Relaxed structures from a DFT study of Fe on Ti's site in TiSi2 (Fddd)

They can include metastable forms and reference structures, such as a clean host or a free molecule. Learned potentials proposed many of the starting structures, and made any amorphous part.

A periodic cell (FeSi64Ti31, net moment 1.5 μB), relaxed in r2SCAN:
96
Lattice="0 8.2282 -8.5201 0 -8.2282 -8.5201 -9.5583 8.2282 0" pbc="T T T"
Si -1.195 -0.718 -14.91
Ti -1.195 2.057 -14.91
Si -3.587 3.401 -14.91
Si -5.981 4.839 -14.91
Ti -8.369 6.17 -14.911
Si -8.361 8.941 -14.91
Si -0.001 -2.794 -12.775
Si -2.391 -1.333 -12.776
Si -2.397 1.338 -12.782
Si -4.776 2.776 -12.779
Ti -7.189 4.096 -12.791
Ti -2.391 4.116 -12.78
Si -4.785 5.452 -12.785
Si -7.163 6.89 -12.785
Ti -9.557 8.226 -12.78
Si -7.172 9.566 -12.779
Si -9.551 11.004 -12.782
Si -1.198 -4.844 -10.652
Ti -1.2 -2.057 -10.65
Si -3.587 -0.713 -10.657
Si -5.974 0.715 -10.65
Ti -8.373 2.059 -10.66
Si -5.974 3.392 -10.65
Si -8.362 4.836 -10.651
Ti -5.974 6.171 -10.65
Ti -1.19 6.171 -10.65
Si -3.586 7.507 -10.651
Si -5.974 8.95 -10.65
Si -8.36 13.055 -10.657
Si -1.198 0.73 -10.648
Ti -3.575 2.059 -10.64
Si -1.192 3.384 -10.648
Si -3.586 4.836 -10.649
Si -8.362 7.507 -10.649
Ti -8.373 10.283 -10.64
Si -2.397 -5.452 -8.518
Si -2.391 -2.782 -8.524
Si -4.776 -1.344 -8.523
Si -0.001 -1.32 -8.525
Ti -7.165 0.001 -8.518
Ti -2.385 -0.011 -8.524
Si -9.551 1.338 -8.518
Si -4.778 1.342 -8.526
Si -0.027 1.333 -8.472
Si -7.172 2.776 -8.521
Si -2.363 2.781 -8.472
Ti -9.557 4.116 -8.521
Ti -4.759 4.096 -8.51
Ti -0.004 4.125 -8.524
Si -2.389 5.434 -8.525
Si -7.163 5.452 -8.515
Si -4.785 6.89 -8.515
Ti -7.189 8.246 -8.51
Ti -2.391 8.226 -8.521
Si -4.776 9.566 -8.521
Si -7.17 11 -8.526
Ti -4.783 12.342 -8.518
Si -7.172 13.686 -8.523
Si -9.557 15.124 -8.524
Si -1.195 -3.396 -6.39
Ti -3.579 -2.056 -6.391
Si -5.967 -0.725 -6.39
Si -1.195 -0.742 -6.39
Si -3.595 0.704 -6.41
Ti -5.96 2.057 -6.39
Fe -1.195 2.057 -6.39
Si -8.361 3.401 -6.39
Si -3.595 3.41 -6.371
Si -5.967 4.839 -6.39
Si -1.195 4.856 -6.39
Ti -8.369 6.172 -6.389
Ti -3.579 6.17 -6.389
Si -5.981 7.503 -6.39
Si -8.353 8.933 -6.371
Si -3.587 8.941 -6.39
Ti -5.988 10.285 -6.39
Si -8.353 11.638 -6.41
Si -2.389 -1.32 -4.255
Ti -4.759 0.018 -4.271
Ti -0.004 -0.011 -4.256
Si -2.363 1.333 -4.309
Si -4.778 2.772 -4.254
Si -0.027 2.781 -4.309
Ti -7.165 4.114 -4.262
Ti -2.385 4.125 -4.256
Si -9.557 5.447 -4.256
Si -4.776 5.458 -4.257
Si -7.172 6.884 -4.257
Ti -4.783 8.229 -4.262
Si -7.17 9.571 -4.254
Si -1.192 0.73 -2.132
Ti -3.575 2.055 -2.14
Si -5.974 3.399 -2.13
Si -3.587 4.827 -2.123
Ti -5.974 6.171 -2.13
Si -8.36 7.515 -2.123
